Relaxed structures from a DFT study of an O vacancy near the interface of amorphous La2O3 on amorphous SiO2

They can include metastable forms and reference structures, such as a clean host or a free molecule. Learned potentials proposed many of the starting structures, and made any amorphous part.

A reaction's end (H2La36O123Si35, charge +2), relaxed in r2SCAN:
196
Lattice="11 0 0 0 11 0 0 0 26.0342" pbc="T T T"
La 4.895 10.441 0.038
Si 1.362 3.877 0.058
O 4.606 5.753 0.082
O 5.741 8.092 0.293
O 0.926 8.169 0.354
La 1.331 0.85 0.462
O 7.407 10.822 0.59
La 8.715 2.953 0.744
O 9.967 0.433 0.818
O 2.735 3.338 0.816
O 0.118 3.312 0.934
La 10.334 6.391 0.85
O 3.018 10.448 1.109
La 2.809 7.016 1.365
O 6.072 3.219 1.529
O 8.753 4.966 2.173
La 7.234 8.953 2.437
O 5.382 10.533 2.452
O 0.908 6.074 2.568
O 9.522 8.36 2.612
La 6.425 5.264 2.748
O 8.578 2.009 2.846
O 1.293 0.918 2.967
O 4.078 5.697 2.96
La 2.665 3.798 3.265
La 10.035 10.997 3.27
La 6.327 1.518 3.378
O 2.722 8.277 3.391
La 3.136 10.587 3.463
O 6.406 7.448 4.02
O 4.03 2.215 4.117
La 9.598 3.878 4.178
La 0.199 7.564 4.168
O 7.919 10.249 4.402
O 6.909 3.94 4.536
O 0.952 3.642 4.832
La 4.029 7.103 4.934
O 0.357 9.829 4.933
O 10.071 1.62 5.05
O 9.97 5.758 5.65
La 1.218 1.46 5.715
O 3.554 4.919 5.66
O 6.17 1.25 5.798
La 7.486 8.473 6.029
La 5.25 3.394 6.131
O 1.798 7.316 6.054
O 2.996 10.709 6.072
La 8.37 0.967 6.4
La 1.38 5.086 6.699
O 5.368 8.086 6.898
La 1.343 9.345 7.053
O 8.667 3.061 7.588
La 4.899 10.604 7.55
O 1.537 2.748 7.675
O 7.381 10.254 7.65
O 10.651 0.221 7.827
La 8.799 5.598 7.776
O 8.969 7.922 7.805
O 6.087 4.893 8.107
O 4.996 1.944 8.318
O 10.887 5.184 8.607
O 3.071 9.23 8.586
O 2.856 5.369 8.866
La 4.727 6.714 8.861
La 10.569 2.662 9.066
La 9.297 9.843 9.154
La 3.171 2.939 9.335
La 6.981 2.949 9.27
O 8.858 1.344 10.07
O 8.481 4.57 10.123
O 5.137 10.237 10.233
La 1.155 5.975 10.414
H 5.126 0.176 10.468
O 0.237 8.752 10.534
O 1.124 3.611 10.682
La 2.501 9.723 10.73
O 2.643 1.154 10.873
O 6.181 6.828 10.966
O 3.243 7.352 11.11
O 4.135 3.826 11.517
O 8.49 9.794 11.453
O 6.438 2.328 11.614
La 6.42 8.861 11.76
La 8.095 5.409 12.105
La 8.539 1.182 12.256
Si 5.373 3.243 12.406
La 1.973 2.579 12.526
O 10.618 6.284 12.617
H 5.029 10.945 12.58
La 10.285 8.785 12.708
La 4.201 6.158 12.767
O 0.005 1.455 12.992
O 6.029 4.557 13.07
O 1.917 5.105 13.09
O 1.585 9.698 13.08
O 8.848 3.406 13.224
O 8.143 7.657 13.37
O 4.604 2.255 13.521
Si 0.564 5.657 13.79
Si 4.818 0.677 13.851
O 5.651 7.815 13.864
O 9.547 10.686 14.055
O 3.418 0.173 14.441
Si 10.629 0.809 14.451
Si 2.091 10.207 14.511
O 10.778 4.513 14.642
Si 7.096 7.785 14.618
O 6.186 0.439 14.684
Si 9.466 3.527 14.708
O 0.966 6.878 14.846
O 0.949 0.167 15.189
O 9.958 2.073 15.274
O 3.521 6.349 15.379
O 2.54 8.912 15.381
O 7.339 9.181 15.409
O 8.296 4.145 15.662
O 7.359 6.604 15.689
Si 2.235 7.369 15.733
Si 6.745 10.559 15.967
O 5.641 4.742 16.141
Si 7.229 5.145 16.362
Si 4.231 5.4 16.572
O 7.875 0.382 16.759
O 3.107 4.291 16.922
O 5.453 10.312 16.898
O 2.088 7.308 17.341
O 0.964 2.909 17.747
O 4.482 6.4 17.818
O 7.585 5.17 17.951
Si 8.308 1.164 18.105
O 9.912 1.351 18.178
O 7.576 2.605 18.182
Si 2.386 3.543 18.173
Si 3.344 7.423 18.389
Si 5.184 9.901 18.44
O 3.925 8.908 18.469
O 3.413 2.383 18.622
Si 10.762 2.588 18.794
O 9.755 3.862 18.929
Si 8.132 3.961 18.891
O 6.54 9.193 19.022
O 4.819 0.23 19.282
O 7.852 0.385 19.433
O 1.996 4.568 19.372
Si 3.748 1.316 19.791
O 2.897 6.958 19.842
Si 7.595 9.92 20.03
O 2.405 0.545 20.257
O 0.384 2.227 20.254
O 9.039 9.212 20.256
O 7.587 4.073 20.408
Si 2.526 5.551 20.538
O 4.377 2.173 21.018
Si 1.091 1.021 21.091
O 3.855 4.837 21.111
O 0.353 8.241 21.218
O 0.011 10.835 21.174
Si 10.256 9.423 21.333
O 6.782 10.068 21.413
O 1.488 5.947 21.727
Si 4.386 3.536 21.883
Si 7.441 3.814 21.991
Si 1.343 7.491 22.262
O 2.878 8.079 22.282
O 5.869 3.842 22.411
O 1.641 1.518 22.533
O 8.017 2.36 22.468
O 8.142 5.006 22.81
O 9.555 9.395 22.781
Si 6.307 10.053 22.922
O 3.482 3.333 23.219
O 4.759 9.662 23.192
Si 3.875 8.329 23.508
O 6.4 0.525 23.587
Si 2.451 2.166 23.776
O 0.821 7.758 23.77
O 7.181 8.992 23.771
Si 7.575 1.636 23.862
O 4.904 7.145 23.875
Si 8.768 8.681 23.97
O 9.021 7.106 24.072
Si 8.328 5.645 24.279
O 8.815 0.843 24.567
O 1.338 2.936 24.7
O 3.375 1.309 24.796
O 0.972 10.323 24.77
O 7.007 2.693 24.914
O 3.037 8.626 24.884
O 6.897 5.923 25.035
Si 1.329 8.801 24.968
O 9.243 4.836 25.289
Si 5.561 6.807 25.348
O 9.19 9.297 25.404
La 4.879 3.48 25.651
O 1.386 5.454 25.897
Si 8.84 10.825 25.881

A reaction's end (H2La36O123Si35, charge +2), relaxed in r2SCAN:
196
Lattice="11 0 0 0 11 0 0 0 26.0342" pbc="T T T"
La 4.895 10.462 0.003
Si 1.328 3.881 0.071
O 5.692 8.107 0.259
O 0.876 8.19 0.288
La 1.309 0.829 0.435
O 7.379 10.831 0.539
O 9.93 0.461 0.804
La 8.678 2.971 0.765
O 2.701 3.347 0.832
O 0.074 3.299 0.92
La 10.305 6.419 0.855
O 3.003 10.373 1.046
La 2.772 7.108 1.333
O 5.975 3.294 1.585
O 8.742 4.989 2.162
O 5.371 10.615 2.425
La 7.233 9.04 2.464
O 0.859 6.11 2.578
O 9.525 8.422 2.648
La 6.433 5.357 2.796
O 1.238 0.85 2.876
O 8.517 2.019 2.879
O 4.099 5.856 2.917
La 10.029 0.042 3.263
La 2.754 3.966 3.251
La 6.264 1.613 3.436
O 2.594 8.307 3.375
La 3.138 10.582 3.401
O 6.393 7.533 4.034
La 9.69 3.95 4.145
O 3.773 2.186 4.239
La 0.213 7.608 4.21
O 7.907 10.277 4.418
O 6.817 3.981 4.527
O 1.033 3.757 4.781
O 10.186 1.73 5.017
La 3.997 7.274 4.966
O 0.347 9.918 5.008
La 1.395 1.59 5.519
O 3.625 5.055 5.61
O 9.943 5.79 5.616
O 6.163 1.336 5.804
O 3.224 10.361 5.881
La 7.476 8.459 6.051
La 5.271 3.51 6.246
O 1.776 7.431 6.173
La 8.414 0.99 6.325
La 1.509 5.121 6.766
O 5.327 8.129 6.902
La 1.384 9.579 7.017
La 4.961 10.613 7.505
O 1.631 2.693 7.557
O 8.638 3.021 7.606
O 7.425 10.293 7.605
O 10.545 0.273 7.777
La 8.835 5.557 7.789
O 8.869 7.874 7.863
O 6.309 4.947 8.044
O 5.083 2.05 8.315
O 10.948 5.024 8.602
O 2.784 10.829 8.685
O 2.906 5.433 8.789
La 10.593 2.55 8.914
La 4.861 6.686 8.928
La 9.319 9.821 9.115
La 7.014 2.973 9.34
La 3.088 2.179 9.38
O 4.899 9.067 9.837
H 6.654 0.148 9.868
O 8.88 1.357 10.073
H 6.048 0.385 10.24
O 8.492 4.584 10.165
La 1.313 5.676 10.414
O 0.275 8.878 10.448
O 1.23 3.267 10.646
La 2.59 9.647 10.708
O 6.171 6.63 11.08
O 3.127 7.164 11.155
O 2.986 0.891 11.425
O 8.47 9.754 11.384
La 6.327 8.795 11.547
O 4.124 3.683 11.586
O 6.399 2.165 11.779
La 8.578 1.103 12.224
La 8.127 5.386 12.152
Si 5.382 3.192 12.468
La 1.981 2.518 12.636
O 10.635 6.237 12.614
La 10.298 8.732 12.588
La 4.236 6.106 12.76
O 10.992 1.356 12.953
O 6.056 4.492 13.115
O 1.913 5.009 13.079
O 1.616 9.563 13.056
O 8.861 3.323 13.22
O 8.163 7.644 13.32
O 4.608 2.321 13.772
Si 0.572 5.596 13.776
O 5.646 7.875 13.803
O 9.619 10.561 14.094
Si 4.804 0.853 14.273
Si 10.665 0.731 14.424
O 3.551 10.954 14.373
Si 7.094 7.763 14.533
Si 2.104 10.087 14.466
O 6.261 0.346 14.605
O 10.791 4.444 14.629
Si 9.487 3.449 14.693
O 0.994 6.789 14.852
O 1.073 0.178 15.109
O 10.001 1.996 15.257
O 3.56 6.299 15.368
O 2.532 8.846 15.406
O 7.37 9.098 15.444
O 7.317 6.525 15.563
O 8.319 4.074 15.653
Si 2.253 7.287 15.729
Si 6.821 10.483 15.973
O 5.658 4.651 16.133
Si 7.243 5.097 16.308
Si 4.26 5.338 16.554
O 7.903 0.372 16.743
O 5.46 10.378 16.84
O 3.122 4.233 16.885
O 2.116 7.221 17.337
O 0.963 2.892 17.732
O 4.519 6.331 17.803
O 7.607 5.176 17.897
Si 8.31 1.173 18.102
O 9.912 1.343 18.191
O 7.582 2.614 18.155
Si 2.382 3.534 18.155
Si 3.389 7.373 18.358
O 3.959 8.868 18.354
Si 5.179 9.902 18.382
O 3.398 2.371 18.627
Si 10.764 2.59 18.79
O 9.762 3.865 18.903
Si 8.14 3.978 18.862
O 6.553 9.213 18.932
O 4.776 0.203 19.241
O 1.993 4.6 19.313
O 7.812 0.403 19.419
Si 3.726 1.295 19.791
O 2.97 6.955 19.83
Si 7.58 9.92 19.991
O 0.391 2.242 20.249
O 9.034 9.236 20.201
O 2.382 0.531 20.258
O 7.599 4.101 20.379
Si 2.534 5.552 20.505
O 4.377 2.136 21.014
Si 1.075 1.028 21.097
O 3.832 4.791 21.075
O 0.345 8.262 21.155
O 10.979 10.856 21.174
Si 10.238 9.431 21.3
O 6.74 10.011 21.357
O 1.484 5.968 21.671
Si 4.381 3.511 21.868
Si 7.439 3.85 21.967
Si 1.332 7.513 22.205
O 2.861 8.114 22.226
O 5.864 3.846 22.364
O 1.632 1.531 22.53
O 8.032 2.414 22.468
O 9.516 9.364 22.733
O 8.106 5.056 22.793
Si 6.285 10.074 22.878
O 3.485 3.326 23.209
O 4.732 9.704 23.152
O 6.398 0.564 23.49
Si 3.853 8.363 23.458
O 0.792 7.768 23.706
Si 7.558 1.668 23.842
Si 2.442 2.177 23.779
O 4.899 7.19 23.813
O 7.155 9.037 23.758
Si 8.736 8.698 23.955
O 8.963 7.124 24.102
Si 8.273 5.659 24.284
O 8.797 0.868 24.537
O 1.334 2.956 24.697
O 0.942 10.338 24.703
O 3.36 1.316 24.797
O 3 8.632 24.825
O 6.96 2.686 24.919
Si 1.295 8.815 24.905
O 6.827 5.912 25.022
O 9.184 4.843 25.29
Si 5.501 6.83 25.307
O 9.188 9.332 25.369
La 4.842 3.524 25.675
O 1.339 5.46 25.92
Si 8.819 10.852 25.85
O 4.494 5.796 26.029

A reaction's end (H2La36O123Si35, charge +2), relaxed in r2SCAN:
196
Lattice="11 0 0 0 11 0 0 0 26.0342" pbc="T T T"
Si 1.361 3.892 0.046
O 4.55 5.8 0.045
La 4.91 10.469 0.018
O 5.731 8.112 0.291
O 0.909 8.201 0.315
La 1.342 0.852 0.446
O 7.414 10.841 0.577
O 9.966 0.474 0.812
La 8.719 2.983 0.766
O 2.737 3.357 0.803
La 10.329 6.424 0.833
O 0.117 3.316 0.917
O 3.021 10.396 1.07
La 2.803 7.111 1.337
O 6.029 3.316 1.552
O 8.779 4.983 2.179
O 5.381 10.624 2.436
O 0.92 6.124 2.545
La 7.244 9.036 2.478
O 9.503 8.342 2.574
La 6.441 5.391 2.73
O 1.29 0.909 2.915
O 8.539 2.043 2.897
O 4.1 5.812 2.943
La 2.7 3.952 3.223
La 10.049 0.064 3.26
La 6.266 1.64 3.377
O 2.664 8.309 3.385
La 3.152 10.58 3.428
O 6.367 7.548 4.061
La 0.18 7.592 4.148
O 3.875 2.264 4.206
La 9.607 3.927 4.195
O 7.939 10.243 4.445
O 6.849 4.1 4.517
O 0.981 3.77 4.774
O 0.317 9.866 4.87
O 10.195 1.689 5.04
La 3.985 7.19 4.968
La 1.412 1.598 5.539
O 3.548 5.008 5.645
O 6.277 1.463 5.726
O 9.968 5.779 5.681
O 3.053 10.641 5.962
O 1.75 7.392 6.088
La 7.39 8.496 6.086
La 5.269 3.497 6.152
La 8.42 0.96 6.329
La 1.377 5.162 6.705
O 5.253 8.128 6.974
La 1.255 9.502 6.976
O 1.611 2.749 7.608
O 8.695 3.031 7.587
O 7.365 10.319 7.668
La 4.793 10.555 7.716
O 10.523 0.213 7.84
La 8.789 5.549 7.812
O 8.787 7.873 7.884
O 6.145 4.877 8.14
O 4.999 1.935 8.365
O 10.901 5.105 8.627
O 2.704 9.955 8.657
O 2.877 5.388 8.856
La 10.602 2.564 8.969
La 4.85 6.737 9.003
La 9.205 9.826 9.141
La 7.02 2.872 9.279
La 3.21 3.074 9.271
O 5.045 9.233 9.993
O 8.891 1.324 10.091
O 8.472 4.535 10.145
La 1.113 5.942 10.45
O 0.323 8.451 10.595
O 1.228 3.396 10.671
La 2.588 9.462 10.786
H 4.03 0.973 11.051
O 3.068 1.056 11.054
O 6.145 6.631 11.127
O 3.158 7.152 11.12
O 8.536 9.768 11.447
O 6.468 2.268 11.642
O 4.174 3.778 11.559
La 6.404 8.819 11.687
La 8.092 5.344 12.141
La 8.595 1.137 12.272
Si 5.41 3.178 12.445
H 5.066 10.888 12.532
La 2.018 2.642 12.623
O 10.62 6.186 12.659
La 10.289 8.697 12.711
La 4.279 6.094 12.8
O 0.109 1.436 13.03
O 1.927 5.029 13.132
O 1.577 9.656 13.086
O 8.893 3.343 13.25
O 6.055 4.461 13.166
O 8.171 7.598 13.372
O 4.62 2.172 13.531
Si 4.853 0.592 13.831
Si 0.572 5.59 13.834
O 5.663 7.815 13.87
O 9.619 10.644 14.037
O 3.465 0.071 14.421
Si 10.692 0.762 14.467
Si 2.114 10.146 14.512
O 6.229 0.352 14.642
Si 7.115 7.754 14.605
Si 9.493 3.461 14.739
O 10.819 4.432 14.693
O 0.981 6.816 14.87
O 1.003 0.121 15.22
O 9.987 2.005 15.295
O 3.547 6.296 15.389
O 2.559 8.846 15.374
O 7.394 9.128 15.431
O 8.32 4.093 15.678
O 7.354 6.55 15.662
Si 2.258 7.31 15.742
Si 6.78 10.51 15.957
O 5.66 4.684 16.164
Si 7.247 5.103 16.361
Si 4.254 5.353 16.588
O 7.886 0.37 16.744
O 3.119 4.251 16.927
O 5.479 10.282 16.882
O 2.11 7.258 17.349
O 0.972 2.881 17.746
O 4.505 6.358 17.829
O 7.612 5.157 17.947
Si 8.312 1.15 18.097
O 9.917 1.328 18.183
O 7.588 2.594 18.183
Si 2.389 3.519 18.181
Si 3.369 7.39 18.39
O 3.942 8.878 18.444
Si 5.197 9.876 18.424
O 3.414 2.365 18.646
Si 10.771 2.563 18.797
O 9.771 3.84 18.934
Si 8.149 3.949 18.893
O 6.548 9.169 19.017
O 4.822 0.204 19.263
O 7.843 0.369 19.419
O 1.988 4.561 19.361
Si 3.759 1.286 19.799
O 2.925 6.938 19.846
Si 7.601 9.904 20.02
O 9.049 9.205 20.235
O 2.419 0.514 20.27
O 0.402 2.204 20.253
O 7.602 4.079 20.407
Si 2.535 5.532 20.532
O 4.401 2.136 21.026
Si 1.103 1 21.097
O 3.859 4.798 21.087
O 0.358 8.227 21.189
O 0.018 10.82 21.182
Si 10.26 9.407 21.32
O 6.795 10.056 21.405
O 1.506 5.94 21.724
Si 4.398 3.51 21.875
Si 7.448 3.836 21.991
Si 1.353 7.491 22.238
O 2.883 8.093 22.254
O 5.875 3.84 22.404
O 1.653 1.512 22.533
O 8.039 2.396 22.486
O 8.122 5.045 22.809
O 9.549 9.365 22.762
Si 6.311 10.076 22.911
O 3.494 3.325 23.212
O 4.758 9.693 23.168
Si 3.877 8.356 23.48
O 6.404 0.556 23.558
O 0.82 7.77 23.739
Si 2.459 2.166 23.775
O 4.921 7.184 23.849
O 7.179 9.031 23.787
Si 7.579 1.659 23.867
Si 8.762 8.699 23.976
O 8.992 7.122 24.119
Si 8.3 5.657 24.292
O 8.82 0.86 24.555
O 1.347 2.946 24.689
O 0.971 10.347 24.729
O 3.381 1.313 24.8
O 3.03 8.641 24.85
O 7.001 2.695 24.937
Si 1.324 8.825 24.928
O 6.862 5.915 25.045
O 9.216 4.84 25.293
Si 5.54 6.836 25.336
O 9.212 9.33 25.394
La 4.876 3.534 25.643
O 1.376 5.469 25.888
Si 8.847 10.852 25.872

A reaction's end (H2La36O123Si35, charge +2), relaxed in r2SCAN:
196
Lattice="11 0 0 0 11 0 0 0 26.0342" pbc="T T T"
Si 1.372 3.898 0.023
O 4.561 5.805 0.023
O 5.739 8.119 0.27
O 0.919 8.208 0.293
La 1.353 0.859 0.423
O 7.425 10.846 0.552
La 8.729 2.99 0.743
O 9.975 0.483 0.788
O 2.748 3.362 0.78
La 10.342 6.428 0.81
O 0.128 3.324 0.894
O 3.033 10.401 1.047
La 2.815 7.121 1.315
O 6.041 3.325 1.527
O 8.79 4.991 2.156
O 5.393 10.634 2.413
O 0.932 6.131 2.522
La 7.254 9.045 2.455
O 9.513 8.353 2.553
La 6.451 5.4 2.705
O 1.299 0.914 2.891
O 8.548 2.05 2.874
O 4.111 5.82 2.92
La 10.059 0.071 3.237
La 2.709 3.962 3.199
La 6.275 1.65 3.354
O 2.673 8.318 3.363
La 3.163 10.587 3.405
O 6.377 7.556 4.038
La 0.191 7.599 4.125
O 3.881 2.272 4.184
La 9.617 3.935 4.173
O 7.949 10.252 4.422
O 6.857 4.109 4.493
O 0.991 3.779 4.75
O 0.325 9.873 4.849
La 3.994 7.199 4.946
O 10.207 1.698 5.017
La 1.424 1.607 5.516
O 3.557 5.017 5.623
O 6.287 1.473 5.702
O 9.977 5.787 5.659
O 3.062 10.649 5.938
La 5.279 3.506 6.13
O 1.759 7.4 6.065
La 7.4 8.504 6.064
La 8.43 0.967 6.305
La 1.386 5.17 6.683
O 5.262 8.136 6.951
La 1.264 9.511 6.955
O 1.621 2.757 7.585
O 8.704 3.038 7.564
O 7.375 10.327 7.644
La 4.803 10.562 7.694
O 10.532 0.221 7.818
La 8.797 5.556 7.791
O 8.794 7.88 7.862
O 6.154 4.885 8.117
O 5.008 1.944 8.34
O 10.91 5.112 8.605
O 2.714 9.964 8.634
O 2.886 5.395 8.834
La 10.612 2.57 8.946
La 4.86 6.745 8.982
La 9.213 9.833 9.119
La 3.22 3.082 9.248
La 7.029 2.878 9.257
O 5.055 9.236 9.969
O 8.899 1.331 10.068
O 8.479 4.542 10.123
La 1.121 5.948 10.429
O 1.237 3.402 10.647
O 0.331 8.458 10.571
La 2.595 9.467 10.762
H 4.039 0.979 11.025
O 3.076 1.061 11.029
O 6.153 6.638 11.106
O 3.166 7.158 11.1
O 8.544 9.775 11.423
O 4.181 3.783 11.538
O 6.476 2.275 11.618
La 6.412 8.826 11.666
La 8.101 5.352 12.119
La 8.602 1.143 12.25
Si 5.419 3.185 12.423
H 5.077 10.894 12.51
La 2.027 2.647 12.6
O 10.628 6.192 12.636
La 10.298 8.704 12.688
La 4.287 6.1 12.779
O 0.118 1.442 13.007
O 6.064 4.467 13.143
O 1.932 5.032 13.113
O 1.586 9.664 13.062
O 8.902 3.35 13.227
O 8.179 7.609 13.348
O 4.631 2.178 13.51
Si 4.862 0.598 13.809
Si 0.578 5.596 13.813
O 5.672 7.821 13.849
O 9.628 10.65 14.015
O 3.473 0.078 14.398
Si 10.701 0.768 14.444
Si 2.123 10.152 14.488
O 6.239 0.352 14.618
Si 7.124 7.759 14.583
Si 9.5 3.466 14.718
O 10.821 4.443 14.675
O 0.988 6.823 14.847
O 1.012 0.126 15.197
O 9.996 2.01 15.272
O 2.569 8.852 15.348
O 3.554 6.302 15.367
O 7.402 9.13 15.416
O 7.37 6.55 15.633
O 8.323 4.09 15.658
Si 2.265 7.317 15.719
Si 6.787 10.513 15.937
O 5.666 4.692 16.141
Si 7.254 5.106 16.337
Si 4.261 5.36 16.566
O 7.889 0.376 16.727
O 3.125 4.259 16.906
O 5.482 10.287 16.857
O 2.117 7.268 17.325
O 0.979 2.886 17.725
O 4.512 6.365 17.807
O 7.619 5.162 17.924
Si 8.318 1.155 18.08
O 9.923 1.333 18.162
O 7.593 2.599 18.167
Si 2.397 3.523 18.159
Si 3.376 7.397 18.368
O 3.95 8.884 18.427
Si 5.206 9.881 18.401
O 3.422 2.368 18.618
Si 10.778 2.568 18.775
O 9.778 3.845 18.914
Si 8.156 3.956 18.872
O 6.56 9.175 18.986
O 4.833 0.209 19.242
O 1.998 4.561 19.344
O 7.851 0.374 19.404
Si 3.769 1.292 19.774
O 2.928 6.943 19.822
Si 7.611 9.905 19.995
O 2.43 0.52 20.246
O 0.41 2.207 20.23
O 9.06 9.209 20.209
O 7.61 4.091 20.386
Si 2.545 5.536 20.511
O 4.41 2.145 21
Si 1.113 1.004 21.074
O 3.872 4.808 21.065
O 0.367 8.228 21.167
O 0.03 10.822 21.159
Si 10.27 9.41 21.296
O 6.801 10.042 21.38
O 1.518 5.944 21.705
Si 4.408 3.517 21.851
Si 7.458 3.844 21.97
Si 1.363 7.496 22.217
O 2.894 8.099 22.233
O 5.885 3.843 22.383
O 1.663 1.516 22.51
O 8.053 2.407 22.463
O 9.555 9.371 22.736
O 8.129 5.055 22.788
Si 6.322 10.08 22.887
O 4.768 9.699 23.149
O 3.502 3.331 23.187
O 6.417 0.564 23.522
Si 3.888 8.361 23.459
O 0.829 7.777 23.717
Si 7.59 1.666 23.841
Si 2.469 2.171 23.751
O 4.932 7.19 23.828
O 7.19 9.041 23.771
Si 8.773 8.707 23.955
O 9.003 7.129 24.097
Si 8.31 5.665 24.27
O 8.83 0.865 24.529
O 1.357 2.951 24.666
O 0.983 10.354 24.706
O 3.393 1.319 24.776
O 3.04 8.646 24.828
O 7.01 2.697 24.914
Si 1.333 8.832 24.906
O 6.873 5.924 25.026
O 9.227 4.846 25.269
Si 5.55 6.843 25.315
O 9.227 9.337 25.371
La 4.886 3.54 25.619
Si 8.859 10.859 25.848
O 1.389 5.475 25.865
La 4.92 10.476 26.028

A reaction's end (H2La36O123Si35, charge +2), relaxed in r2SCAN:
196
Lattice="11 0 0 0 11 0 0 0 26.0342" pbc="T T T"
La 4.885 10.51 0.098
O 4.696 5.855 0.283
O 5.818 8.194 0.316
La 1.329 0.911 0.41
O 0.889 8.207 0.354
O 7.407 10.903 0.628
O 2.728 3.423 0.743
O 9.965 0.517 0.831
La 8.695 3.061 0.774
O 0.132 3.375 0.903
La 10.246 6.495 0.894
O 2.967 10.471 1.12
La 2.73 7.078 1.419
O 5.945 3.273 1.522
O 8.637 5.013 2.195
La 7.262 9.048 2.496
O 5.324 10.633 2.483
O 0.808 6.113 2.604
O 9.535 8.31 2.565
La 6.186 5.393 2.717
O 1.301 1.138 2.899
O 8.491 2.083 2.875
La 2.279 3.912 3.124
O 3.854 5.669 3.186
La 10.073 0.187 3.263
La 6.301 1.643 3.336
O 2.533 8.332 3.363
La 3.016 10.581 3.482
O 6.265 7.556 3.971
La 0.149 7.643 4.22
La 9.303 4.106 4.319
O 6.726 4.022 4.438
O 8.066 10.219 4.422
O 3.424 2.544 4.639
O 0.535 10.063 4.873
O 10.105 1.816 4.974
O 0.796 4.02 4.964
La 3.981 7.43 5.099
O 6.205 1.421 5.641
La 1.265 1.76 5.601
O 9.304 6.207 5.556
O 3.37 10.033 5.903
La 7.563 8.302 6.041
La 5.165 3.485 6.158
O 1.6 7.45 6.234
La 8.381 0.947 6.299
O 3.917 5.532 6.451
La 1.64 5.146 6.94
O 5.441 8.074 6.936
La 1.365 9.655 7.01
O 8.731 3.038 7.521
O 7.41 10.289 7.585
O 10.518 0.286 7.712
O 1.596 2.723 7.676
La 4.958 10.457 7.665
La 8.802 5.58 7.914
O 6.374 4.846 8.076
O 8.666 7.845 8.1
O 5.024 2 8.276
O 10.985 5.092 8.626
La 4.833 6.432 8.728
O 2.696 10.809 8.731
La 10.521 2.551 8.989
O 2.923 5.013 9.066
La 9.251 9.852 9.133
La 7.024 2.858 9.244
La 3.105 2.386 9.419
O 4.876 9.116 9.782
O 8.807 1.272 10.064
O 8.58 4.433 10.169
O 0.233 8.761 10.376
La 1.237 5.669 10.509
La 2.498 9.471 10.654
O 1.149 3.198 10.781
O 6.085 6.429 11.024
O 3.039 7.165 11.085
La 6.314 8.632 11.446
O 8.388 9.723 11.371
O 6.402 2.338 11.553
O 3.987 3.646 11.626
O 3.191 0.782 11.684
La 8.01 5.231 12.135
La 8.41 1.026 12.274
Si 5.301 3.125 12.434
H 5.399 10.773 12.458
La 10.202 8.66 12.559
La 4.224 6.062 12.716
O 10.569 6.18 12.679
La 1.814 2.677 12.809
Si 4.215 0.545 12.907
O 10.95 1.341 12.918
O 1.475 9.45 12.967
O 1.881 5.062 13.09
O 8.789 3.227 13.24
O 5.932 4.402 13.176
O 8.121 7.531 13.251
O 4.67 1.999 13.512
O 5.637 7.754 13.745
Si 0.52 5.565 13.832
O 9.595 10.496 14.015
O 3.5 10.768 14.117
Si 2.074 10.002 14.344
Si 10.641 0.654 14.373
O 10.852 4.246 14.538
Si 7.082 7.725 14.493
O 6.781 0.549 14.654
Si 9.468 3.349 14.689
H 6.155 1.273 14.797
O 1.052 0.103 15.018
O 0.92 6.657 14.989
O 9.966 1.893 15.249
O 3.55 6.268 15.349
O 2.448 8.762 15.311
O 7.371 9.095 15.324
O 8.373 4.082 15.647
O 7.344 6.521 15.569
Si 2.235 7.236 15.745
Si 6.99 10.525 15.938
O 5.689 4.641 16.119
Si 7.27 5.087 16.304
Si 4.292 5.337 16.534
O 5.612 10.433 16.797
O 8.119 0.143 16.92
O 3.153 4.242 16.881
O 2.174 7.238 17.358
O 1.001 2.937 17.758
O 4.575 6.341 17.77
O 7.628 5.119 17.896
O 7.683 2.539 18.141
Si 8.427 1.094 18.187
Si 2.424 3.575 18.168
O 10.023 1.317 18.291
Si 3.479 7.412 18.335
O 4.063 8.899 18.272
Si 5.276 9.953 18.31
O 3.432 2.422 18.664
Si 10.83 2.609 18.837
Si 8.175 3.925 18.857
O 9.798 3.861 18.942
O 6.617 9.261 18.947
O 4.83 0.235 19.192
O 2.05 4.677 19.302
O 7.907 0.434 19.564
Si 3.784 1.307 19.776
O 3.091 7.015 19.832
Si 7.606 9.932 20.052
O 2.446 0.533 20.258
O 0.49 2.293 20.29
O 9.047 9.219 20.297
O 7.615 4.062 20.374
Si 2.619 5.613 20.492
O 4.437 2.136 21.017
Si 1.139 1.033 21.093
O 3.902 4.811 21.054
O 0.399 8.299 21.222
O 0.019 10.883 21.161
Si 10.28 9.462 21.348
O 6.714 9.992 21.396
O 1.576 6.017 21.674
Si 4.431 3.523 21.845
Si 7.477 3.861 21.97
Si 1.394 7.54 22.254
O 2.924 8.139 22.312
O 5.904 3.852 22.386
O 1.69 1.5 22.543
O 8.083 2.439 22.497
O 8.133 5.088 22.787
O 9.599 9.435 22.808
Si 6.314 10.084 22.928
O 3.516 3.354 23.182
O 4.779 9.7 23.287
O 6.435 0.584 23.517
Si 3.883 8.37 23.572
Si 2.474 2.212 23.759
O 0.851 7.776 23.761
O 7.208 9.048 23.783
Si 7.591 1.693 23.861
O 4.873 7.16 23.973
Si 8.788 8.743 23.995
O 9.022 7.163 24.118
Si 8.321 5.699 24.273
O 8.816 0.894 24.581
O 1.341 3.018 24.633
O 3.377 1.375 24.814
O 0.958 10.347 24.759
O 6.994 2.725 24.928
O 3.024 8.664 24.932
O 6.885 5.956 25.038
Si 1.318 8.827 24.971
O 9.229 4.879 25.283
Si 5.593 6.88 25.429
O 9.188 9.367 25.434
La 4.875 3.58 25.607
O 1.366 5.538 25.901
Si 8.832 10.897 25.904
Si 1.345 3.955 26.023
